Relaxed structures: amorphous Ta35Hf30Si29Zr6 oxide

A learned potential made each cell by melting and quenching, and DFT then relaxed it at 0 K.

A cell of the glass, with its volume free (Hf9O70Si9Ta12Zr2), relaxed in r2SCAN+rVV10:
102
Lattice="11.293 0 0 0 11.293 0 0 0 11.293" pbc="T T T"
O 4.687 1.804 0.016
Hf 1.539 4.865 0.305
O 0.399 3.211 0.54
O 0.107 9.879 0.54
Hf 9.34 4.867 0.616
Ta 7.445 10.153 0.564
O 3.68 8.645 0.689
Si 0.949 1.768 0.923
O 7.352 5.552 1.107
O 5.861 10.827 1.239
O 11.208 5.941 1.314
O 7.325 8.278 1.575
O 9.051 10.478 1.56
O 11.094 0.922 1.714
Si 10.641 10.66 1.739
Ta 5.376 1.408 1.764
O 2.313 1.931 1.819
O 7.112 1.905 1.939
O 9.352 3.591 2.123
O 2.256 4.581 2.139
O 4.552 6.254 2.177
Ta 3.567 7.804 2.287
O 4.604 3.236 2.353
Si 2.968 3.228 2.646
O 1.766 7.384 2.597
O 9.573 7.382 2.744
Si 8.023 7.857 3.016
O 11.221 9.967 3.045
Ta 0.001 6.733 3.1
Hf 5.954 5.233 3.183
O 4.69 0.636 3.351
Ta 8.396 2.624 3.402
O 7.176 6.663 3.64
O 4.277 8.867 3.609
O 6.974 3.659 3.854
O 8.135 9.119 3.98
O 8.441 0.816 4.051
O 11.04 5.191 4.057
O 2.772 2.978 4.221
Si 0.378 9.589 4.533
O 0.287 7.943 4.652
O 1.965 9.829 4.816
Zr 4.39 10.555 4.799
O 9.44 3.292 4.866
O 5.166 5.368 4.997
Hf 8.299 10.599 5.228
Si 10.094 4.694 5.316
O 10.522 10.254 5.475
O 9.068 5.872 5.732
O 6.276 10.373 5.713
Hf 3.424 2.443 5.961
O 2.109 6.172 6.038
O 3.629 0.544 6.06
O 5.356 2.921 6.076
Zr 2.273 8.167 6.184
Si 5.367 4.512 6.353
O 4.118 9.081 6.384
O 11.144 4.413 6.503
O 1.654 2.388 6.928
O 8.924 0.018 7.028
O 3.849 4.531 7.14
O 6.606 7.682 7.241
O 9.045 8.503 7.212
O 0.86 8.857 7.184
O 6.598 4.945 7.311
Hf 8.37 6.6 7.446
Si 2.639 5.609 7.464
Ta 5.72 9.248 7.479
Hf 10.414 9.816 7.55
O 8.976 4.457 8.029
O 3.136 6.99 8.183
O 0.996 0.033 8.324
O 6.773 10.634 8.326
Ta 10.871 4.554 8.366
O 1.553 4.874 8.423
O 7.642 2.198 8.451
O 10.347 6.507 8.46
Ta 1.465 1.816 8.636
Ta 8.191 0.448 8.808
O 11.142 2.722 8.974
Ta 7.306 3.996 9.04
O 4.745 9.04 9.031
O 3.324 2.104 9.069
O 9.95 11.056 9.289
O 7.489 6.074 9.422
O 10.997 8.88 9.415
O 5.514 3.631 9.62
O 2.275 9.501 9.989
Hf 3.535 7.849 10.068
Ta 0.724 10.387 10.096
Si 4.182 2.905 10.224
Hf 10.973 7.099 10.315
O 10.941 5.013 10.364
O 7.313 8.854 10.483
O 8.35 3.775 10.581
O 7.741 0.296 10.681
O 1.728 6.776 10.723
O 1.246 0.95 10.793
O 3.141 3.986 10.817
O 5.24 6.889 10.755
Ta 7.066 6.987 11.091
O 9.212 6.893 11.209

A cell of the glass, with its volume free (Hf10O67Si9Ta10Zr2), relaxed in r2SCAN+rVV10:
98
Lattice="10.8507 0 0 0 10.8507 0 0 0 10.8507" pbc="T T T"
O 4.289 0.364 0.506
O 7.692 1.171 0.697
O 10.773 8.576 0.827
O 0.942 1.954 0.943
Ta 1.859 3.899 0.909
O 2.601 5.65 0.872
O 3.493 2.942 1.1
Si 6.182 7.399 1.181
O 8.214 9.459 1.241
O 7.215 3.598 1.323
O 5.093 6.258 1.484
O 5.487 8.866 1.571
Zr 3.372 9.68 1.783
Si 3.57 6.313 1.986
O 9.673 5.996 2.146
O 1.648 10.492 2.219
O 7.363 7.419 2.278
O 3.051 7.81 2.287
Hf 9.474 7.967 2.254
Si 1.111 1.155 2.366
O 0.846 4.286 2.439
Ta 7.27 2.099 2.593
O 7.215 0.315 3.133
O 5.54 2.406 3.124
O 2.29 1.879 3.226
O 10.642 1.142 3.306
O 3.518 5.359 3.286
Hf 6.624 9.293 3.278
Ta 0.113 5.707 3.504
O 0.17 7.57 3.566
O 4.382 10.406 3.571
O 8.313 3.089 3.783
O 8.543 8.854 3.981
Hf 3.969 1.768 4.145
O 7.267 5.516 4.597
O 5.486 8.079 4.637
Si 8.339 4.337 4.837
Si 3.19 5.023 4.821
O 9.795 5.056 4.791
Si 10.649 1.226 4.949
O 1.568 5.186 4.964
O 3.593 3.468 5.169
O 9.275 0.444 5.342
O 0.033 2.718 5.428
Hf 4.292 9.545 5.566
O 6.717 10.006 5.574
O 0.928 0.251 5.676
O 3.815 0.735 5.849
O 4.072 6.011 5.795
Ta 8.614 9.588 5.82
Hf 6.386 6.71 5.911
O 2.515 8.845 6.007
O 8.285 3.659 6.285
O 6.332 1.531 6.394
O 10.338 8.883 6.454
Hf 0.624 4.163 6.715
O 8.079 7.612 6.66
O 6.044 4.887 6.78
Ta 1.168 9.781 7.018
O 10.685 5.957 7.078
Hf 6.805 3.147 7.42
O 5.099 9.536 7.424
O 2.426 4.816 7.494
Ta 6.488 0.072 7.605
Hf 3.285 1.729 7.625
O 8.271 10.253 7.619
O 1.421 2.415 7.731
Ta 4.236 5.129 7.658
O 4.629 3.258 7.834
O 5.457 6.998 7.826
Hf 9.779 7.355 7.986
O 2.755 10.527 7.961
O 10.155 3.52 8.234
O 0.42 0.083 8.523
O 4.917 0.866 8.59
O 0.76 8.376 8.569
O 7.437 1.614 8.791
O 7.61 4.202 9.112
Si 9.283 4.375 9.326
O 9.483 5.95 9.445
Zr 4.063 10.052 9.431
Hf 0.368 2.051 9.526
O 4.521 5.534 9.513
Si 5.273 6.995 9.451
O 9.272 8.882 9.563
O 6.538 10.071 9.624
O 2.829 1.763 9.714
O 4.243 8.14 9.9
O 1.093 3.908 10.108
Ta 0.383 9.528 10.128
O 5.435 2.599 10.393
O 10.064 0.302 10.548
Ta 7.314 2.754 10.507
O 9.393 3.169 10.471
O 6.564 7.162 10.453
Ta 8.239 10.26 10.457
O 2.246 9.746 10.593
Si 4.033 1.904 10.824

A cell of the glass, with its volume free (Hf9O70Si9Ta12Zr2), relaxed in r2SCAN+rVV10:
102
Lattice="11.2977 0 0 0 11.2977 0 0 0 11.2977" pbc="T T T"
O 5.797 2.145 0.232
O 3.889 0.284 0.528
O 8.031 0.351 0.465
O 9.292 5.53 0.516
O 6.283 7.147 0.451
O 8.23 9.129 0.521
Ta 8.222 7.251 0.738
Si 5.092 8.201 0.69
O 0.456 3.595 0.829
Hf 4.804 3.982 0.915
Zr 5.907 11.205 1.001
Hf 11.234 5.513 1.117
O 10.319 7.769 1.125
O 7.028 4.232 1.279
Hf 7.84 2.268 1.439
O 2.891 4.787 1.365
O 3.799 7.653 1.492
Ta 2.206 11.019 1.521
O 5.639 9.399 1.64
O 0.829 0.881 1.719
O 9.567 2.311 2.172
O 1.267 6.76 2.229
O 1.621 9.371 2.177
O 4.371 2.634 2.255
O 5.116 5.433 2.43
O 6.683 0.822 2.544
Ta 3.269 6.151 2.503
O 7.79 6.672 2.452
Ta 0.068 8.274 2.594
Hf 0.152 2.527 2.827
O 3.206 0.366 3.019
O 11.046 4.615 3.081
Si 3.441 1.962 3.366
Ta 7.011 5.024 3.382
O 2.054 2.716 3.536
O 7.018 3.117 3.518
O 10.373 7.041 3.645
O 10.938 9.593 3.935
Si 10.267 5.519 4.211
O 8.739 5.035 4.265
O 3.118 5.956 4.357
Hf 6.61 1.268 4.547
O 10.922 1.817 4.591
O 4.439 1.934 4.667
O 6.049 5.532 4.867
O 8.448 0.904 4.959
O 5.889 10.657 5.079
Si 11.271 9.782 5.522
Si 9.879 1.188 5.633
O 11.028 5.632 5.628
O 4.647 8.044 5.608
O 1.561 10.194 5.675
Hf 4.367 6.107 5.908
O 11.071 8.344 6.247
O 10.419 11.011 6.158
O 6.219 2.091 6.379
Ta 5.472 9.507 6.466
Ta 4.413 2.282 6.625
O 3.994 4.074 6.578
O 2.971 0.963 6.697
Si 10.717 6.814 6.724
O 9.642 2.245 6.88
Si 2.353 10.793 6.944
O 9.128 6.752 6.993
O 6.782 8.375 7.246
O 3.599 9.777 7.409
O 3.121 6.325 7.544
O 5.717 5.787 7.674
O 6.063 10.847 7.756
O 0.277 6.443 8.021
Zr 7.502 6.675 8.03
O 1.301 10.681 8.229
O 4.705 2.601 8.593
O 8.198 4.353 8.6
O 7.618 1.463 8.675
Ta 9.137 2.626 8.669
O 2.202 4.229 8.833
Hf 4.335 4.759 8.79
Si 6.977 0.02 8.972
Ta 1.914 6.428 9.049
O 10.213 0.966 9.091
O 3.423 0.378 9.246
O 10.831 3.479 9.317
O 1.883 8.242 9.387
O 8.141 10.291 9.484
Hf 3.183 9.712 9.585
Ta 0.329 0.037 9.776
O 7.998 6.698 10.015
O 3.54 6.044 10.073
O 5.884 0.09 10.185
Ta 4.38 1.595 10.244
O 1.162 1.613 10.282
Ta 1.129 3.541 10.254
O 5.717 4.528 10.307
Hf 7.716 4.632 10.583
O 0.862 5.609 10.628
O 4.612 8.858 10.581
O 8.559 2.859 10.758
O 3.323 3.053 10.861
O 1.782 10.393 10.937
Si 8.768 10.425 10.993
O 10.385 10.418 10.96

A cell of the glass, with its volume free (Hf10O67Si9Ta10Zr2), relaxed in r2SCAN+rVV10:
98
Lattice="11.0101 0 0 0 11.0101 0 0 0 11.0101" pbc="T T T"
O 2.93 3.122 0.349
O 5.457 3.762 0.324
O 0.717 1.322 0.443
Ta 7.798 1.888 0.537
O 2.077 6.281 0.535
O 10.28 8.316 0.547
O 8.985 0.508 0.676
O 5.153 6.38 0.72
Ta 9.066 4.806 0.924
Si 4.178 3.537 1.296
O 7.822 6.192 1.261
O 6.329 1.104 1.419
Ta 6.581 7.704 1.416
Ta 3.445 6.891 1.589
Hf 9.526 9.775 1.557
Hf 4.962 10.671 1.606
O 3.089 0.218 1.677
O 4.821 8.574 1.802
O 7.314 9.48 1.825
O 2.031 8.471 1.859
O 8.043 3.208 2.044
Ta 1.423 0.929 2.208
O 0.171 10.539 2.241
O 10.37 4.748 2.294
O 3.813 4.865 2.257
O 4.379 2.469 2.474
O 1.09 2.796 2.546
Si 0.026 3.679 3.333
O 9.227 8.948 3.355
O 3.042 6.995 3.486
O 6.763 7.446 3.457
Si 1.87 8.134 3.48
O 5.318 10.622 3.584
O 0.397 7.562 3.721
O 6.32 4.456 3.789
O 7.96 0.562 3.915
Zr 7.711 2.585 3.974
O 9.801 2.89 4.037
Zr 7.399 9.635 4.045
O 1.421 0.693 4.136
Hf 4.466 3.724 4.052
O 2.151 9.285 4.585
O 2.779 2.822 4.74
O 0.65 4.365 4.7
O 5.712 2.043 4.78
Hf 7.317 5.904 4.777
Si 5.21 0.492 4.949
O 9.302 6.185 4.878
Ta 9.997 7.998 4.963
Si 1.22 10.502 5.174
O 10.669 10.028 5.381
O 8.031 3.918 5.515
O 3.728 5.003 5.596
O 8.261 8.602 5.629
O 6.251 10.443 5.747
O 3.854 0.476 5.755
Ta 2.23 4.025 6.012
Hf 9.99 3.877 6.064
O 10.511 2.101 6.528
O 6.67 6.356 6.525
O 0.094 7.645 6.484
O 1.472 10.969 6.748
O 0.697 4.903 7.11
O 8.261 0.163 7.214
Hf 10.231 0.246 7.283
Si 6.849 10.477 7.28
O 2.654 2.769 7.408
Hf 3.211 0.579 7.614
O 5.716 0.469 7.921
O 9.393 4.276 8.012
Si 10.614 7.935 7.998
O 6.638 9.095 8.093
O 9.325 6.923 8.235
Hf 7.252 7.081 8.199
O 10.269 9.437 8.221
O 3.742 9.763 8.313
Ta 10.723 5.192 8.834
O 5.114 7.05 8.798
O 0.65 7.182 9.047
O 3.734 4.555 9.092
O 10.45 0.831 9.152
O 1.963 1.172 9.222
O 4.261 1.832 9.242
O 7.137 5.479 9.348
Si 5.572 0.954 9.478
Ta 2.615 3.108 9.493
O 0.902 3.877 9.54
Ta 4.775 8.775 9.524
O 6.938 1.665 9.851
Hf 5.349 5.296 10.006
Si 0.711 0.512 10.064
O 1.118 9.973 10.303
O 5.23 10.646 10.44
O 6.54 8.26 10.588
O 8.76 3.4 10.732
O 10.154 5.616 10.654
O 3.414 8.26 10.666
Hf 1.125 8.114 10.925

A cell of the glass, with its volume free (Hf9O70Si10Ta12Zr), relaxed in r2SCAN+rVV10:
102
Lattice="11.2638 0 0 0 11.2638 0 0 0 11.2638" pbc="T T T"
O 10.008 9.068 0.097
Ta 4.534 9.23 0.216
O 7.669 10.627 0.365
O 7.999 6.536 0.613
O 5.136 5.357 0.713
O 0.403 3.953 0.837
Zr 7.642 1.331 0.852
O 5.843 8.17 1.079
Hf 8.301 8.719 1.066
O 5.873 2.087 1.151
Hf 4.559 3.516 1.324
O 1.749 7.649 1.385
O 3.549 9.958 1.558
O 2.557 3.137 1.744
O 7.998 3.625 2.206
Ta 5.204 6.494 2.212
O 9.595 7.489 2.24
O 1.353 10.718 2.584
Ta 0.666 3.671 2.715
Hf 8.684 5.683 2.68
O 8.032 0.977 2.778
Hf 2.276 8.992 2.819
O 8.375 9.66 2.886
O 6.832 6.557 2.957
O 10.424 4.714 3.114
O 4.457 4.841 3.052
O 4.022 7.751 3.082
O 0.249 1.88 3.172
Si 0.569 0.352 3.645
Si 7.663 3.109 3.718
O 10.42 10.824 3.806
O 1.87 4.4 3.921
Hf 9.71 8.536 3.942
O 6.229 2.43 4.098
O 0.564 8.325 4.093
Ta 8.625 0.157 4.406
O 7.642 4.617 4.408
O 8.713 6.891 4.537
O 8.763 2.312 4.691
O 2.945 9.58 4.743
Hf 3.507 4.933 4.92
O 1.401 0.444 5.045
O 2.559 6.867 4.988
O 5.278 6.23 5.206
O 5.804 9.356 5.166
O 4.022 0.568 5.324
Hf 4.385 8.064 5.283
Si 1.097 7.448 5.4
O 8.708 9.646 5.354
O 11.233 6.299 5.539
O 7.031 0.331 5.587
Ta 5.387 1.744 5.697
O 4.368 3.301 5.69
Si 2.686 10.935 5.655
Ta 7.324 6.038 5.807
O 9.865 0.647 6.028
O 10.872 3.714 6.13
Si 10.543 5.256 6.541
Ta 9.617 2.344 6.614
O 2.323 4.848 6.633
O 8.944 5.336 6.631
Ta 7.085 9.649 6.603
O 7.291 7.712 6.689
O 1.14 8.344 6.727
O 6.463 5.085 7.236
O 3.925 8.032 7.188
O 2.579 10.624 7.224
O 7.961 2.555 7.47
O 5.606 1.727 7.595
O 5.833 9.86 8.007
O 8.28 10.346 7.973
O 11.044 5.613 8.071
Hf 2.453 8.824 8.127
O 10.447 2.168 8.368
Ta 2.425 5.051 8.423
Si 6.8 2.234 8.584
O 4.258 4.892 8.646
Si 5.868 4.969 8.727
O 1.995 6.847 8.792
O 10.209 8.156 8.813
O 1.494 3.604 9.164
Si 10.31 6.567 9.185
O 6.435 3.593 9.378
O 8.811 6.046 9.435
Hf 7.081 10.339 9.539
O 10.564 10.775 9.502
O 7.236 1.159 9.706
O 6.256 6.216 9.666
Si 10.744 9.214 9.946
Ta 10.708 1.296 9.982
O 1.101 8.964 9.971
O 7.566 8.399 10.23
Si 7.629 6.752 10.305
O 3.426 8.186 10.356
O 11.203 6.523 10.547
O 5.204 10.557 10.467
O 1.109 1.554 10.765
O 3.775 3.06 10.817
O 2.388 5.348 10.874
Ta 1.734 7.112 10.866
Ta 1.936 3.311 11.064
O 9.479 1.805 11.232

A cell of the glass, with its volume free (Hf10O67Si9Ta10Zr2), relaxed in r2SCAN+rVV10:
98
Lattice="11.0297 0 0 0 11.0297 0 0 0 11.0297" pbc="T T T"
O 9.011 0.484 0.086
O 1.21 7.349 0.053
Si 0.878 8.965 0.053
O 10.379 2.741 0.413
O 10.185 5.842 0.41
O 0.739 0.725 0.549
O 8.069 3.72 0.53
Ta 6.192 8.159 0.514
Ta 4.062 3.563 0.616
O 6.147 0.085 0.734
O 7.993 8.689 0.72
O 4.537 8.978 0.836
Hf 7.54 1.674 1.011
O 2.447 2.466 0.98
Si 0.635 6.255 1.117
O 1.322 4.824 1.322
Hf 6.543 4.936 1.55
O 0.724 9.33 1.62
O 3.107 0.062 1.682
O 5.869 2.674 1.726
O 4.53 4.824 1.898
Hf 0.809 3.022 2.08
O 6.194 6.917 2.094
O 8.415 6.115 2.437
Ta 4.678 10.115 2.494
O 0.44 6.906 2.567
O 6.402 9.226 2.678
O 7.964 1.418 2.803
Hf 1.607 10.406 2.965
O 10.249 3.919 3.109
O 9.379 8.536 3.144
O 0.603 1.216 3.178
O 7.294 4.06 3.295
Ta 7.607 7.856 3.287
O 5.197 0.547 3.543
O 3.362 9.323 3.49
Hf 6.281 2.203 3.746
Si 10.673 7.722 3.709
O 2.002 3.231 3.803
Ta 8.948 4.968 3.908
O 4.728 3.238 4.337
O 0.635 8.876 4.38
O 7.074 6.363 4.624
O 10.003 6.501 4.605
Si 3.27 3.628 4.798
O 1.972 11.013 4.913
Hf 0.969 1.852 5.139
O 7.452 8.659 5.091
O 3.168 5.178 5.173
O 9.961 1.38 5.618
O 7.243 1.652 5.621
O 8.735 3.896 5.556
Si 6.822 7.39 5.897
Si 8.692 2.37 5.991
O 2.844 2.535 5.998
O 0.378 3.556 6.231
Ta 1.575 9.524 6.168
O 2.29 7.851 6.333
O 5.299 7.719 6.421
Zr 3.663 6.316 6.697
O 1.134 0.855 6.979
O 11.013 9.586 7.116
O 7.565 6.739 7.169
O 6.153 10.26 7.176
O 3.205 10.125 7.256
O 10.156 6.123 7.411
Zr 3.176 1.149 7.518
O 5.148 1.693 7.485
Hf 10.212 0.404 7.556
Ta 6.832 0.886 7.573
O 8.608 2.041 7.595
Ta 0.43 4.782 7.595
O 4.901 5.009 7.597
O 2.082 5.488 7.792
Si 8.767 6.488 8.196
Hf 4.877 9.082 8.242
O 8.487 10.611 8.258
O 4.127 7.319 8.761
O 8.928 7.751 9.118
O 10.687 1.214 9.243
O 2.361 1.611 9.24
O 10.92 4.027 9.225
O 8.458 5.178 9.163
O 6.703 1.156 9.541
Hf 4.85 5.497 9.463
O 4.361 10.723 9.518
O 6.376 8.996 9.679
Hf 8.634 9.458 9.985
O 3.279 4.653 10.329
O 10.583 9.412 10.29
Si 5.448 0.552 10.372
O 2.087 9.859 10.415
Ta 9.532 4.405 10.526
O 5.697 4.023 10.667
O 6.209 6.447 10.707
Ta 2.549 0.65 10.85
Si 10.436 1.196 10.806
O 4.37 1.675 10.844
